Relaxed surfaces of GaAlS3 (Pnma)

Miller indices refer to the conventional cell with roughly a = 9.8 Å, b = 3.6 Å, c = 11.8 Å. A slab's termination, or an adsorbate's site, needn't be the most stable one. Unless it was free, the lattice is the bulk crystal's, which may come from another functional.

A (001) slab (4 Al, 4 Ga and 12 S atoms), relaxed in r2SCAN+rVV10:
20
Lattice="3.557 0 0 0 9.7596 0 0 0 23.4953" pbc="T T F"
S 2.668 0.786 6.885
S 2.668 7.434 7.172
Al 0.889 9.056 7.484
S 0.889 4.047 7.964
Ga 2.668 2.634 8.16
Ga 2.668 7.549 9.448
S 0.889 8.945 9.834
S 2.668 2.344 10.434
Al 0.889 3.909 10.401
S 2.668 5.626 10.627
S 0.889 4.134 12.868
Al 2.668 5.851 13.094
S 0.889 7.415 13.061
S 2.668 0.815 13.662
Ga 0.889 2.21 14.048
Ga 0.889 7.126 15.335
S 2.668 5.713 15.531
Al 2.668 0.704 16.011
S 0.889 2.325 16.323
S 0.889 8.974 16.61

A (100) slab (8 Al, 8 Ga and 24 S atoms), relaxed in r2SCAN+rVV10:
40
Lattice="3.557 0 0 0 11.8152 0 0 0 32.0131" pbc="T T F"
S 2.668 4.905 6.927
S 2.668 8.89 7.364
Al 2.668 6.657 8.199
S 2.668 1.204 8.387
Ga 2.668 3.503 8.644
Ga 0.889 9.087 8.807
S 0.889 6.927 9.62
Al 0.889 1.274 9.95
S 0.889 3.629 10.117
S 0.889 10.655 10.407
S 2.668 1.139 11.734
S 2.668 8.185 12.207
Al 2.668 10.608 12.208
S 2.668 4.737 13.322
Ga 2.668 2.47 13.567
Ga 0.889 8.45 13.593
S 0.889 10.707 13.788
Al 0.889 4.657 14.905
S 0.889 2.225 14.97
S 0.889 7.066 15.367
S 2.668 4.749 16.647
S 2.668 9.59 17.043
Al 2.668 7.158 17.108
S 2.668 1.108 18.225
Ga 2.668 3.365 18.42
Ga 0.889 9.345 18.446
S 0.889 7.078 18.691
Al 0.889 1.207 19.805
S 0.889 3.63 19.806
S 0.889 10.677 20.279
S 2.668 1.16 21.606
S 2.668 8.186 21.896
Al 2.668 10.541 22.064
S 2.668 4.889 22.393
Ga 2.668 2.728 23.206
Ga 0.889 8.312 23.369
S 0.889 10.611 23.626
Al 0.889 5.158 23.815
S 0.889 2.926 24.649
S 0.889 6.911 25.086
